Relaxed structures: amorphous SiO2/HfO2 with an oxide layer of 75% Al and 25% Yb

Each slab has the added oxide between SiO2 below and HfO2 above. Learned potentials melted, quenched and relaxed it. DFT then relaxed only its middle, for up to 12 steps.

A slab (Al6Hf24O108Si24Yb2), relaxed in r2SCAN:
164
Lattice="10.5 0 0 0 10.5 0 0 0 29" pbc="T T F"
O 4.413 2.258 5.455
O 3.94 5.146 5.505
O 2.058 3.404 5.644
O 4.41 7.723 5.76
O 5.436 10.142 5.847
O 2.868 0.084 5.916
O 1.858 6.798 5.915
Si 3.628 3.621 5.989
O 9.622 7.086 5.963
O 7.02 7.79 6.121
Si 4.308 0.776 6.204
O 0.536 1.276 6.153
Si 3.434 6.524 6.241
O 0.703 9.109 6.334
Si 5.616 8.594 6.41
O 10.113 3.799 6.485
Si 0.883 2.815 6.573
O 7.891 5.193 6.594
Si 0.564 7.515 6.591
Si 8.194 6.815 6.715
Si 1.424 10.497 6.653
O 8.135 2.381 7.306
Si 8.693 3.921 7.258
O 3.928 3.719 7.578
O 4.317 1.161 7.796
O 3.536 6.479 7.851
O 5.439 8.671 8.027
O 1.507 2.741 8.09
O 0.491 7.145 8.188
O 1.609 0.13 8.274
O 6.822 0.281 8.324
O 8.406 7.182 8.295
Si 4.563 2.6 8.533
Si 7.302 1.797 8.59
O 6.127 2.892 8.63
O 8.848 4.271 8.819
Si 1.221 1.483 9.077
Si 9.74 7.282 9.234
Si 6.03 9.64 9.178
Si 3.054 6.174 9.356
O 10.184 1.252 9.482
O 2.151 4.815 9.61
O 4.035 2.88 10.004
O 2.402 7.537 9.997
O 5.014 0.007 10.108
O 7.896 1.801 10.128
O 10.004 8.547 10.167
O 6.932 8.765 10.175
O 9.709 6.084 10.34
Si 8.913 4.675 10.408
O 4.305 5.883 10.378
O 1.775 2.13 10.488
Si 2.642 3.516 10.522
Si 9.403 1.86 10.784
O 9.737 3.444 11.055
O 7.587 4.896 11.358
Si 2.569 8.108 11.512
Si 4.786 10.279 11.684
Si 7.253 8.737 11.762
Si 10.204 8.728 11.786
O 3.906 8.955 11.773
O 1.329 9.131 11.792
Si 3.861 5.555 11.927
O 2.947 4.179 11.989
O 8.696 9.402 12.008
O 9.759 1.074 12.121
O 6.978 7.25 12.243
O 2.898 6.785 12.443
O 6.251 9.926 12.409
O 4.164 1.008 12.48
Si 6.835 5.671 12.599
O 5.235 5.32 12.697
O 10.236 7.8 13.084
Al 10.134 1.154 13.837
O 1.333 1.774 13.827
Hf 2.996 0.884 14.044
O 7.278 5.325 14.119
Yb 7.397 0.391 14.192
O 8.721 2.199 14.27
O 7.897 8.793 14.338
Al 9.61 8.519 14.565
O 3 9.521 14.637
O 9.839 10.428 14.838
O 3.466 2.592 14.986
O 5.535 7.458 15
O 2.809 5.928 15.213
O 6.397 2.179 15.344
Hf 2.037 4.148 15.418
Hf 3.687 7.825 15.519
O 6.047 10.123 15.541
Al 8.001 2.937 15.638
O 0.173 4.54 15.661
Al 6.905 8.558 15.719
Hf 6.344 5.651 15.87
O 9.767 7.48 15.932
Al 4.868 2.651 16.044
O 5.059 4.313 16.373
O 7.932 4.454 16.639
O 8.425 1.749 16.89
O 7.244 7.201 16.865
O 1.135 1.507 17.028
Hf 9.871 5.844 17.043
O 4.126 9.123 17.026
O 8.006 9.613 17.028
O 4.435 1.273 17.07
O 1.133 9.487 17.1
Hf 9.915 0.154 17.233
O 4.263 6.641 17.206
O 1.3 6.606 17.385
Hf 6.281 0.388 17.496
O 2.372 4.084 17.453
Hf 2.759 0.159 17.686
Al 2.829 5.776 17.776
O 10.146 4.15 18.358
Hf 1.099 2.767 18.618
Hf 7.934 8.143 18.646
Yb 8.302 3.022 18.675
Hf 0.977 8.182 18.681
O 6.136 9.387 18.75
O 9.57 6.782 18.76
Hf 4.571 8.002 18.751
O 9.77 9.333 18.78
O 6.608 1.665 18.933
O 9.914 1.547 19.021
O 2.729 9.229 19.069
O 2.606 1.475 19.167
O 6.303 6.901 19.221
O 2.876 6.671 19.256
O 1.048 2.744 20.787
O 4.549 2.741 20.785
O 8.05 2.741 20.785
O 1.048 7.994 20.794
O 4.548 7.992 20.789
O 8.053 7.991 20.792
O 1.051 0.216 20.984
O 4.551 0.216 20.982
O 8.054 0.214 20.984
O 1.05 5.468 20.987
O 4.549 5.467 20.985
O 8.052 5.466 20.985
Hf 2.801 1.331 21.27
Hf 6.303 1.329 21.269
Hf 9.802 1.331 21.271
Hf 2.8 6.582 21.277
Hf 6.301 6.58 21.276
Hf 9.801 6.582 21.279
Hf 1.05 3.994 22.373
Hf 4.55 3.992 22.37
Hf 8.051 3.992 22.371
Hf 1.051 9.247 22.377
Hf 4.551 9.245 22.373
Hf 8.053 9.244 22.375
O 2.803 2.7 22.74
O 6.3 2.7 22.738
O 9.798 2.699 22.744
O 2.806 7.951 22.749
O 6.298 7.952 22.744
O 2.799 5.14 22.8
O 6.3 5.14 22.798
O 9.8 5.139 22.801
O 9.799 7.949 22.753
O 2.8 10.393 22.797
O 6.302 10.393 22.796
O 9.803 10.391 22.8

A slab (Al6Hf24O108Si24Yb2), relaxed in r2SCAN:
164
Lattice="10.5 0 0 0 10.5 0 0 0 29" pbc="T T F"
O 0.461 9.756 5.358
O 0.655 1.933 5.463
O 9.621 7.134 5.553
O 3.019 0.403 5.791
O 9.746 4.379 5.857
Si 1.363 0.512 5.967
O 8.379 9.39 6.041
Si 9.87 8.713 6.051
Si 10.28 2.947 6.448
Si 9.252 5.818 6.501
O 5.738 10.232 6.47
Si 4.124 10.233 6.848
O 7.651 5.815 6.906
O 3.642 8.702 6.909
O 8.962 2.128 6.986
O 4.944 6.432 6.984
Si 7.14 9.61 7.098
O 2.16 6.698 7.447
O 0.056 8.493 7.504
O 1.25 0.537 7.584
Si 3.674 7.267 7.619
Si 6.43 6.566 7.699
O 0.745 3.134 7.763
O 6.796 8.162 7.762
O 10.139 5.967 7.857
Si 0.728 7.141 8.1
O 7.773 0.113 8.212
O 4.055 0.388 8.341
Si 8.644 1.46 8.438
Si 0.999 1.764 8.62
O 7.798 2.597 9.238
O 6.143 5.999 9.22
O 3.961 7.389 9.214
O 10.06 1.323 9.269
O 2.283 1.921 9.58
Si 3.532 0.888 9.745
O 0.895 7.441 9.664
Si 4.806 6.287 10.126
O 4.852 1.523 10.374
O 3.706 5.106 10.384
Si 7.858 3.216 10.739
O 2.97 10.186 10.663
O 8.894 4.379 11.044
O 6.287 3.586 11.134
O 1.264 4.083 11.221
Si 0.495 7.764 11.193
Si 2.813 4.323 11.508
O 10.036 9.025 11.462
Si 5.206 2.471 11.618
O 8.251 1.968 11.703
O 5.274 6.697 11.674
Al 10.305 4.805 11.95
O 2.027 8.066 11.873
O 3.76 3.087 12.046
O 10.453 6.505 11.963
Si 2.6 9.601 12.091
O 7.612 7.831 12.435
O 5.869 1.558 12.792
Al 8.849 9.014 12.763
O 2.758 5.169 12.932
Si 6.536 6.744 12.857
Si 7.497 1.529 13.072
O 3.828 9.311 13.137
O 1.681 10.404 13.13
O 8.227 0.101 13.307
O 7.034 5.322 13.429
Yb 3.507 7.108 13.42
O 1.101 2.482 13.836
O 10.376 4.697 13.831
O 5.553 7.284 14.098
O 7.776 2.626 14.224
O 9.98 9.005 14.231
Yb 10.43 0.777 14.316
Hf 1.937 3.997 14.455
Al 2.811 9.968 14.578
Al 7.203 4.179 14.769
O 2.492 8.297 15.134
O 8.146 7.511 15.196
Si 10.081 5.188 15.352
O 3.265 5.925 15.367
O 0.066 6.722 15.441
Si 9.643 8.046 15.488
O 1.732 0.548 15.563
O 3.235 2.902 15.595
O 4.044 0.215 15.749
O 9.121 0.738 15.947
O 5.86 4.263 15.893
O 8.576 4.824 15.906
Hf 6.375 7.516 15.963
O 0.822 4.462 16.206
Si 3.128 7.281 16.238
Si 2.956 1.408 16.33
Al 4.507 3.626 16.748
O 4.514 8.008 16.707
O 6.714 9.316 16.652
O 9.725 8.646 17.005
O 4.397 1.912 17.473
Hf 5.081 10.232 17.535
Hf 8.526 10.329 17.457
O 2.045 1.576 17.719
O 6.849 6.609 17.681
O 2.44 6.963 17.677
O 6.76 0.841 17.99
O 3.37 4.19 18.06
Hf 8.17 5.044 18.105
O 10.078 6.058 18.104
Hf 1.438 5.172 18.255
O 3.098 9.773 18.272
O 10.241 0.458 18.393
O 9.243 3.423 18.356
Al 1.455 10.447 18.581
O 6.59 3.974 18.722
O 8.296 8.796 19.206
O 5.221 9.05 19.189
Hf 3.068 2.48 19.271
Hf 9.99 7.716 19.293
Hf 6.629 2.192 19.435
Hf 10.213 2.175 19.45
Hf 3.174 7.983 19.4
O 1.139 8.855 19.379
O 1.286 3.602 19.455
Hf 6.573 7.623 19.458
O 4.797 1.486 19.926
O 8.273 6.257 19.877
O 1.502 6.395 19.888
O 4.767 6.655 19.894
O 1.563 1.116 19.981
O 8.386 1.388 19.986
O 3.111 2.418 21.537
O 6.613 2.419 21.538
O 10.114 2.417 21.54
O 3.114 7.668 21.535
O 6.617 7.67 21.534
O 10.117 7.67 21.533
O 3.114 5.142 21.733
O 6.612 5.141 21.732
O 10.111 5.142 21.734
O 3.113 10.391 21.73
O 6.616 10.393 21.732
O 10.113 10.39 21.733
Hf 1.363 1.005 22.021
Hf 4.864 1.006 22.019
Hf 8.365 1.007 22.023
Hf 1.363 6.255 22.017
Hf 4.863 6.257 22.019
Hf 8.361 6.255 22.02
Hf 3.113 3.669 23.122
Hf 6.611 3.669 23.122
Hf 10.112 3.669 23.124
Hf 3.113 8.919 23.119
Hf 6.614 8.92 23.119
Hf 10.114 8.917 23.121
O 1.363 2.374 23.494
O 4.863 2.373 23.492
O 8.364 2.375 23.494
O 1.363 4.815 23.545
O 4.863 4.815 23.546
O 8.36 4.815 23.548
O 1.363 7.624 23.489
O 4.866 7.625 23.49
O 8.364 7.624 23.491
O 1.364 10.065 23.547
O 4.863 10.065 23.544
O 8.363 10.066 23.549

A slab (Al6Hf24O108Si24Yb2), relaxed in r2SCAN:
164
Lattice="10.5 0 0 0 10.5 0 0 0 29" pbc="T T F"
O 3.448 8.718 5.344
O 0.634 7.739 5.499
O 6.03 9.548 5.474
O 8.596 8.468 5.832
O 4.009 0.845 5.94
O 7.993 0.663 6.105
Si 2.166 7.961 6.07
Si 4.506 9.771 6.055
O 9.42 3.087 6.224
Si 7.485 9.611 6.247
O 9.349 5.873 6.315
O 2.666 6.396 6.296
O 3.148 3.468 6.407
Si 9.773 7.464 6.388
O 10.472 0.589 6.49
Si 9.185 1.55 6.783
Si 3.411 1.947 7.003
Si 9.834 4.478 7.029
Si 2.521 4.906 7.004
O 0.948 4.583 7.178
O 1.863 9.152 7.184
Si 1.078 0.036 7.545
O 2.069 1.305 7.661
O 4.611 9.432 7.653
O 7.209 9.273 7.809
O 10.144 7.732 7.965
O 4.399 2.02 8.3
O 8.902 1.745 8.383
O 3.348 5.159 8.361
O 9.188 4.302 8.518
Si 5.838 8.989 8.607
O 0.243 10.16 8.885
O 5.655 7.423 8.996
Si 10.275 8.642 9.286
Si 9.125 2.973 9.451
Si 3.942 2.042 9.838
Si 3.321 4.893 9.935
O 8.844 8.888 10.043
O 5.853 9.911 9.956
O 3.026 3.324 10.207
O 3.269 0.669 10.342
O 7.788 3.33 10.324
O 0.699 7.839 10.339
O 10.324 2.589 10.411
O 4.802 5.35 10.442
Si 5.759 6.681 10.511
O 5.311 2.327 10.587
O 2.067 5.641 10.575
O 7.345 6.308 10.813
Si 6.713 2.627 11.243
O 9.951 5.665 11.245
Si 0.888 6.484 11.251
Si 6.185 10.366 11.472
O 7.213 1.141 11.623
Si 8.716 9.076 11.624
O 5.249 7.468 11.839
Si 3.255 0.153 11.917
Si 8.553 6.171 11.899
Yb 0.313 1.422 12.014
O 2.754 9.141 12.038
O 7.195 9.273 12.113
O 9.88 9.949 12.322
O 4.862 0.116 12.363
O 9.056 7.692 12.444
O 6.35 3.569 12.515
O 2.27 1.146 12.682
O 1.354 6.787 12.759
O 8.07 5.528 13.28
Al 2.103 8.265 13.35
O 9.571 2.053 13.504
Al 5.04 7.129 13.53
Si 5.281 3.993 13.584
O 4.584 5.425 13.639
O 4.066 2.945 14.007
Al 9.827 8.894 14.014
O 3.462 7.564 14.358
O 0.966 8.905 14.454
O 6.383 7.369 14.723
O 8.699 10.194 14.653
Si 9.027 1.321 14.797
Al 7.949 6.375 14.784
O 8.983 7.758 15.134
O 5.934 3.815 15.15
O 7.661 1.929 15.412
Hf 2.688 6.024 15.516
Si 4.463 3.027 15.579
O 0.933 5.336 15.87
Yb 7.356 9.057 15.899
O 10.164 1.402 15.971
O 8.328 5.038 15.954
Al 7.423 3.462 16.186
O 3.73 4.359 16.307
O 4.561 1.721 16.436
Hf 9.97 4.898 17.22
O 2.986 6.949 17.243
O 8.699 3.139 17.536
O 7.952 7.547 17.474
O 5.934 9.74 17.509
O 6.236 3.545 17.631
O 8.529 10.189 17.583
O 0.66 3.271 17.761
Hf 9.955 1.436 17.86
O 0.124 6.731 17.911
O 0.542 10.08 17.868
O 5.496 6.63 17.964
Hf 9.668 8.52 18.139
Al 4.573 1.385 18.161
Hf 4.657 4.79 18.202
Hf 4.492 8.445 18.165
O 3.555 10.45 18.357
O 3.687 2.833 18.694
O 8.404 5.16 19.009
Hf 7.474 3.34 19.233
Hf 1.723 6.698 19.2
Hf 7.202 6.794 19.182
Hf 7.2 10.249 19.18
Hf 1.866 3.379 19.321
O 3.044 5.157 19.272
Hf 1.867 10.06 19.319
O 8.432 1.472 19.403
O 5.821 1.346 19.488
O 3.013 8.291 19.474
O 0.94 1.467 19.645
O 5.787 8.509 19.733
O 8.386 8.541 19.681
O 5.927 4.864 19.786
O 0.631 4.98 19.777
O 0.558 8.437 19.764
O 1.783 3.223 21.379
O 7.033 3.213 21.38
O 1.785 6.711 21.374
O 7.034 6.715 21.377
O 1.785 10.214 21.378
O 7.035 10.209 21.379
O 4.508 3.212 21.573
O 9.756 3.217 21.57
O 4.51 6.712 21.57
O 9.759 6.715 21.567
O 4.509 10.211 21.57
O 9.761 10.217 21.572
Hf 0.373 1.468 21.863
Hf 5.624 1.462 21.863
Hf 0.376 4.966 21.86
Hf 5.624 4.964 21.862
Hf 0.376 8.463 21.858
Hf 5.628 8.462 21.863
Hf 3.039 3.214 22.961
Hf 8.29 3.214 22.963
Hf 3.04 6.712 22.958
Hf 8.293 6.713 22.96
Hf 3.041 10.211 22.96
Hf 8.291 10.212 22.962
O 1.747 1.469 23.332
O 6.996 1.463 23.333
O 1.748 4.97 23.336
O 6.999 4.966 23.333
O 1.749 8.463 23.33
O 6.999 8.464 23.336
O 4.187 1.46 23.386
O 9.437 1.465 23.388
O 4.189 4.962 23.386
O 9.44 4.964 23.386
O 4.189 8.461 23.387
O 9.441 8.463 23.383

A slab (Al6Hf24O108Si24Yb2), relaxed in r2SCAN:
164
Lattice="10.5 0 0 0 10.5 0 0 0 28" pbc="T T F"
O 6.463 9.793 5.002
O 0.962 0.732 5.056
O 8.982 10.395 5.063
O 8.366 7.775 5.24
O 3.79 0.089 5.284
O 9.45 2.54 5.304
O 7.145 3.904 5.383
O 9.337 5.275 5.613
Si 7.912 9.303 5.581
Si 9.97 1.032 5.663
O 4.889 5.607 5.686
O 4.597 8.189 5.73
Si 5.062 9.721 5.84
Si 2.286 0.317 5.92
O 4.737 3.018 5.926
Si 8.681 3.822 5.951
Si 5.747 4.28 6.118
Si 9.066 6.73 6.295
Si 4.341 6.861 6.591
O 0.046 7.358 6.625
O 1.889 9.407 6.631
O 2.49 1.681 6.793
O 2.732 6.909 6.937
Si 3.699 2.698 7.116
Si 1.471 7.931 7.189
O 7.829 9.237 7.215
O 9.979 0.842 7.279
O 5.452 10.163 7.379
O 8.748 3.639 7.571
O 8.011 6.479 7.555
O 3.157 4.156 7.656
O 6.177 4.528 7.669
O 5.326 6.929 7.901
O 4.516 2.015 8.335
O 0.675 4.201 8.295
Si 6.609 5.971 8.275
Si 6.807 9.943 8.269
O 7.736 0.696 8.775
Si 9.368 0.855 8.793
Si 9.723 3.772 8.834
O 1.203 8.123 8.762
Si 2.16 4.188 8.962
O 9.78 2.281 9.524
O 10.079 10.132 9.556
O 6.168 9.242 9.655
Si 4.123 2.374 9.843
O 2.553 2.814 9.782
O 9.379 5.009 9.783
O 7.05 6.082 9.821
Si 0.132 8.649 9.846
O 9.348 7.652 9.899
O 2.489 5.287 10.104
Si 8.608 6.29 10.325
O 5.165 3.502 10.402
O 4.245 1.106 10.793
O 3.661 8.658 10.95
Si 5.311 8.868 11.044
O 7.856 3.375 11.088
O 0.962 8.643 11.226
Si 6.35 3.419 11.51
O 0.637 4.401 11.724
Si 2.084 5.067 11.723
O 5.807 7.512 11.705
O 8.413 6.356 11.946
Si 2.394 8.194 11.883
Yb 9.614 2.984 12.222
O 5.558 10.025 12.199
O 8.736 0.949 12.287
Si 4.849 0.966 12.296
O 2.353 6.606 12.252
Al 6.664 6.328 12.518
O 5.949 2.18 12.552
O 6.207 4.637 12.606
O 1.073 1.481 12.767
O 2.945 4.072 12.764
Al 2.41 2.444 13.325
O 2.319 9.039 13.285
O 3.692 1.22 13.362
Al 1.182 10.419 13.624
Al 9.032 6.418 13.685
Si 8.584 0.853 13.85
O 9.482 4.751 13.911
O 7.256 6.63 14.145
O 8.413 2.465 14.3
O 9.816 7.834 14.273
O 10.034 0.197 14.406
Hf 6.364 3.536 14.58
O 7.653 10.358 14.77
O 4.997 4.952 14.95
O 1.966 2.839 15.006
O 5.325 8.72 15.188
O 5.658 1.921 15.341
Hf 3.051 4.615 15.345
O 1.701 10.306 15.344
Al 9.16 4.062 15.504
O 1.865 6.213 15.493
Yb 3.151 8.684 15.619
Hf 9.291 9.055 15.705
O 7.462 4.403 15.918
Hf 6.122 6.957 15.878
Hf 5.903 0.089 15.957
Hf 0.774 1.366 16.244
O 4.252 6.906 16.51
O 7.673 8.202 16.482
O 9.976 2.877 16.577
O 9.88 5.267 16.672
O 4.039 10.42 16.777
O 9.685 0.192 16.98
O 3.228 4.073 17.101
Hf 0.972 6.496 17.214
O 10.03 7.866 17.214
O 2.342 7.923 17.625
O 6.794 0.411 17.663
O 1.631 1.205 17.933
O 6.266 7.047 18.059
Hf 9.947 4.076 18.352
O 1.266 4.8 18.521
Hf 4.193 7.39 18.465
Hf 8.237 7.479 18.463
Hf 3.35 0.583 18.579
Hf 8.481 0.554 18.567
Al 3.013 4.073 18.852
O 9.313 2.293 19.1
O 3.86 2.409 19.109
O 9.187 5.815 19.073
O 8.901 9.217 19.145
O 3.909 5.598 19.169
O 4.164 9.293 19.169
O 7.962 0.512 20.738
O 7.963 4.008 20.739
O 7.965 7.506 20.736
O 2.709 0.506 20.753
O 2.71 3.995 20.759
O 2.712 7.494 20.752
O 5.233 0.508 20.936
O 10.487 0.508 20.948
O 5.235 4.006 20.942
O 5.236 7.504 20.932
O 10.491 7.508 20.943
O 10.488 4.006 20.951
Hf 4.115 2.256 21.238
Hf 9.372 2.258 21.23
Hf 4.118 5.754 21.237
Hf 9.373 5.758 21.226
Hf 4.12 9.254 21.23
Hf 9.374 9.258 21.227
Hf 1.455 0.504 22.339
Hf 6.703 0.508 22.321
Hf 1.453 4.003 22.343
Hf 6.707 4.008 22.324
Hf 1.455 7.503 22.337
Hf 6.706 7.507 22.319
O 2.746 2.248 22.717
O 7.994 2.261 22.696
O 2.745 5.752 22.712
O 7.995 5.762 22.691
O 2.747 9.249 22.7
O 7.994 9.258 22.688
O 0.303 2.255 22.767
O 5.555 2.258 22.758
O 0.302 5.758 22.764
O 5.555 5.761 22.758
O 0.304 9.255 22.765
O 5.555 9.258 22.751

A slab (Al6Hf24O108Si24Yb2), relaxed in r2SCAN:
164
Lattice="10.5 0 0 0 10.5 0 0 0 29" pbc="T T F"
O 3.967 4.629 5.454
O 3.258 1.998 5.689
O 1.226 3.705 5.745
O 4.621 7.228 5.787
Si 2.859 3.557 6.049
O 6.643 5.344 6.117
Si 5.016 5.669 6.201
O 9.648 1.973 6.517
O 9.304 4.615 6.497
O 6.356 9.007 6.451
O 3.869 9.921 6.505
O 8.404 7.239 6.555
Si 10.417 3.417 6.727
Si 4.815 8.59 6.721
O 8.76 9.915 6.678
Si 3.644 0.997 6.936
Si 8.084 5.656 6.881
Si 7.81 8.662 7.083
Si 8.967 0.831 7.466
O 5.014 1.647 7.524
O 2.965 3.715 7.66
O 4.716 5.544 7.779
O 7.546 1.38 8.024
O 2.458 1.23 8.078
O 0.539 3.223 8.246
O 4.599 8.04 8.25
O 2.336 6.853 8.434
O 8.011 5.58 8.51
Si 2.073 2.758 8.612
Si 6.07 1.26 8.671
Si 3.93 6.607 8.676
O 7.625 8.585 8.716
O 9.85 0.458 8.76
O 5.637 10.237 9.04
O 10.43 6.488 9.234
O 0.984 8.976 9.326
Si 1.206 7.375 9.483
Si 9.043 5.759 9.809
Si 6.672 9.271 9.823
Si 0.297 10.28 9.86
O 6.074 2.156 10.04
O 2.454 3.053 10.146
O 4.153 6.75 10.3
O 1.297 0.854 10.436
O 9.507 4.327 10.527
O 7.496 10.345 10.816
O 8.17 6.497 10.914
O 5.473 4.542 11.017
O 1.674 7.014 10.987
O 6.142 8.399 11.07
Si 2.252 1.849 11.218
O 9.957 9.781 11.159
O 3.645 1.067 11.407
O 9.336 1.812 11.358
Si 6.064 3.127 11.357
Si 3.161 7.29 11.528
Si 8.843 0.322 11.621
Si 9.133 3.388 11.79
Yb 6.312 6.29 11.78
O 7.534 3.411 12.078
O 3.132 8.733 12.24
Al 6.825 9.349 12.536
O 1.669 2.39 12.605
O 3.722 6.248 12.644
O 5.306 2.457 12.7
Si 4.483 1.026 12.791
O 5.507 10.335 12.947
O 8.288 10.416 13.092
O 9.998 3.569 13.171
O 7.276 7.902 13.367
O 9.605 6.351 13.753
O 3.32 0.783 13.934
Si 0.645 2.581 13.865
O 7.088 5.509 13.88
Si 8.095 6.756 14.197
Hf 2.833 9.167 14.235
O 10.339 1.26 14.321
Si 3.605 6.294 14.273
Al 8.731 0.719 14.652
O 4.528 5.039 14.694
O 4.074 7.75 14.735
O 1.26 8.12 14.707
O 7.36 1.841 14.844
Yb 6.315 3.764 14.832
O 2.188 5.654 14.846
O 1.601 3.101 15.124
Al 3.146 4.051 15.371
Hf 0.21 6.572 15.365
O 4.351 2.72 15.529
O 8.492 7.207 15.726
O 4.959 10.437 15.75
Al 3.548 0.982 15.765
O 7.977 10.065 15.824
Al 6.5 0.612 15.869
O 2.367 10.053 16.036
O 0.132 5.069 16.812
O 6.348 4.27 16.97
O 10.281 2.067 17.228
O 3.091 4.372 17.168
O 0.015 7.659 17.185
O 6.335 1.642 17.305
O 2.993 1.811 17.309
O 3.318 7.215 17.342
O 6.322 7.177 17.3
Hf 7.977 8.449 17.354
Hf 1.174 3.406 17.515
Hf 1.829 8.633 17.512
Hf 4.825 3.115 17.669
Al 4.898 8.24 17.912
O 6.267 9.457 18.067
O 3.65 9.483 18.363
O 8.626 10.125 18.434
O 1.15 10.148 18.636
O 8.47 4.956 18.733
Hf 6.638 5.703 18.659
Hf 10.131 6.065 18.696
Hf 10.052 0.967 18.819
Hf 6.843 0.685 18.942
Hf 3.099 5.882 18.871
Hf 2.926 0.691 18.954
O 4.825 4.638 19.031
O 1.286 4.788 19.032
O 8.41 7.434 19.077
O 4.829 1.784 19.295
O 1.354 2.133 19.329
O 1.516 7.342 19.271
O 8.343 1.974 19.393
O 4.848 7.172 19.405
O 3.119 0.867 20.966
O 6.615 0.868 20.964
O 10.114 0.866 20.961
O 3.118 6.117 20.965
O 6.612 6.117 20.966
O 10.117 6.116 20.962
O 3.119 3.393 21.157
O 6.613 3.394 21.159
O 10.118 3.392 21.157
O 3.119 8.643 21.158
O 6.614 8.645 21.156
O 10.116 8.643 21.157
Hf 1.369 2.278 21.445
Hf 4.866 2.276 21.449
Hf 8.365 2.278 21.446
Hf 1.367 7.529 21.443
Hf 4.867 7.526 21.447
Hf 8.366 7.529 21.446
Hf 3.118 4.863 22.548
Hf 10.118 4.863 22.545
Hf 3.119 10.113 22.549
Hf 6.617 10.114 22.548
Hf 10.117 10.116 22.546
Hf 6.615 4.862 22.55
O 1.363 0.909 22.919
O 4.87 0.907 22.924
O 8.369 0.908 22.921
O 1.364 6.157 22.915
O 4.866 6.156 22.922
O 8.368 6.154 22.916
O 1.37 3.715 22.972
O 4.865 3.713 22.979
O 8.366 3.713 22.972
O 1.369 8.967 22.97
O 4.867 8.964 22.975
O 8.366 8.965 22.972

A slab (Al6Hf24O108Si24Yb2), relaxed in r2SCAN:
164
Lattice="10.5 0 0 0 10.5 0 0 0 29" pbc="T T F"
O 2.502 4.258 5.249
O 5.231 5.897 5.471
O 10.445 3.09 5.667
Si 3.899 4.96 5.898
O 7.493 2.953 6.092
O 7.966 6.501 6.127
O 4.702 3.563 6.226
Si 1.437 3.488 6.262
Si 9.06 3.06 6.607
Si 6.396 6.218 6.615
O 0.376 6.528 6.64
O 2.119 2.193 6.926
O 3.147 6.063 6.871
Si 6.14 3.351 6.975
Si 9.309 6.097 7.01
O 9.16 4.525 7.252
O 5.918 7.503 7.47
O 9.197 1.808 7.641
O 1.319 4.409 7.621
O 6.425 4.864 7.552
Si 1.668 5.991 7.561
O 5.834 2.175 8.044
O 5.696 10.062 8.209
O 3.481 0.656 8.29
Si 2.323 1.757 8.478
O 9.209 6.753 8.459
O 10.418 9.155 8.48
Si 6.169 8.598 8.63
Si 5.029 0.92 8.709
O 7.749 8.847 8.821
O 0.892 1.212 9
O 1.892 6.64 9.041
Si 9.854 1.72 9.123
Si 9.181 8.213 9.078
O 2.905 2.721 9.648
Si 0.088 9.966 9.894
O 9.318 0.476 9.986
O 5.468 8.118 9.954
O 9.764 3.005 10.065
O 4.993 1.167 10.298
O 0.41 5.143 10.619
Si 1.738 6.04 10.572
O 9.688 8.45 10.641
Si 3.888 2.211 10.887
O 3.052 5.257 10.99
O 1.172 9.895 11.039
O 5.66 5.779 11.092
Si 10.066 3.974 11.351
Si 5.717 7.381 11.366
O 4.735 3.413 11.483
Si 4.443 4.965 11.764
O 1.502 7.138 11.771
Al 0.462 8.563 11.927
O 2.98 1.494 11.998
O 8.671 4.52 11.982
O 7.045 7.826 12.106
O 4.349 7.712 12.16
O 0.392 3.364 12.63
O 7.266 2.495 12.784
O 7.369 10.382 13.218
Si 7.896 3.9 13.29
O 4.292 5.23 13.346
O 3.266 9.706 13.292
Si 3.494 0.781 13.358
O 5.062 1.11 13.606
O 0.318 8.344 13.622
Si 4.003 8.3 13.634
Al 7.129 8.715 13.594
Si 6.698 1.25 13.677
Al 1.417 6.922 13.668
O 6.781 4.878 13.906
O 0.553 5.527 14.086
Si 0.19 3.963 14.189
O 2.905 7.392 14.368
O 5.454 8.465 14.362
O 9.061 3.683 14.462
O 2.753 1.387 14.647
Si 5.281 4.842 14.6
O 8.064 8.152 14.958
O 10.213 1.006 15.079
O 4.867 3.403 15.104
O 6.998 1.672 15.203
O 0.99 3.349 15.45
Yb 10.153 9.141 15.596
Al 1.328 1.398 15.771
O 5.274 5.839 15.875
Hf 4.314 1.805 16.125
Hf 8.698 1.661 16.249
Yb 6.44 7.748 16.247
O 1.432 10.143 16.346
O 8.754 10.195 16.631
O 4.785 10.473 16.655
O 2.446 2.142 17.078
O 10.037 2.564 17.604
Hf 1.384 3.997 17.648
O 3.196 4.674 17.649
O 0.029 8.145 17.713
O 7.464 1.281 17.843
O 4.904 2.691 17.782
O 6.826 6.356 17.774
Hf 5.226 4.888 17.927
O 7.117 3.947 18.131
O 10.239 5.179 18.064
O 6.69 8.934 18.079
Hf 1.591 9.479 18.242
O 3.335 8.304 18.307
Hf 4.737 9.837 18.561
Hf 8.468 10.069 18.613
Al 8.603 4.757 18.685
O 10.493 0.157 18.829
O 2.938 0.351 18.975
Hf 3.582 2.223 19.358
Hf 6.81 2.308 19.435
O 4.852 6.219 19.381
O 1.562 3.023 19.545
O 1.772 6.08 19.53
Hf 0.013 6.987 19.464
Hf 6.815 7.364 19.53
O 5.268 0.954 19.644
Hf 10.165 1.956 19.574
O 8.559 6.16 19.725
Al 3.26 7.072 19.717
O 8.729 3.449 19.943
O 8.42 0.965 20.029
O 5.093 3.548 19.994
O 1.394 8.554 20.037
O 8.532 8.608 19.962
O 5.222 8.632 20.093
O 3.346 2.213 21.612
O 6.848 2.216 21.611
O 10.349 2.213 21.611
O 3.347 7.464 21.615
O 6.851 7.465 21.614
O 10.35 7.464 21.613
O 3.353 4.74 21.808
O 6.854 4.742 21.805
O 10.354 4.741 21.808
O 3.352 9.989 21.808
O 6.853 9.991 21.805
O 10.353 9.989 21.808
Hf 1.603 3.625 22.098
Hf 5.103 3.627 22.095
Hf 8.603 3.627 22.096
Hf 1.602 8.876 22.099
Hf 5.102 8.877 22.097
Hf 8.602 8.877 22.098
Hf 3.353 0.962 23.196
Hf 6.853 0.963 23.194
Hf 10.353 0.962 23.196
Hf 3.355 6.21 23.198
Hf 6.854 6.211 23.197
Hf 10.355 6.212 23.198
O 1.599 2.255 23.571
O 5.1 2.256 23.567
O 8.6 2.256 23.567
O 1.605 5.064 23.623
O 5.105 5.065 23.622
O 8.604 5.065 23.621
O 1.6 7.505 23.573
O 5.1 7.506 23.569
O 8.602 7.506 23.571
O 1.603 10.314 23.622
O 5.104 10.315 23.621
O 8.603 10.315 23.621
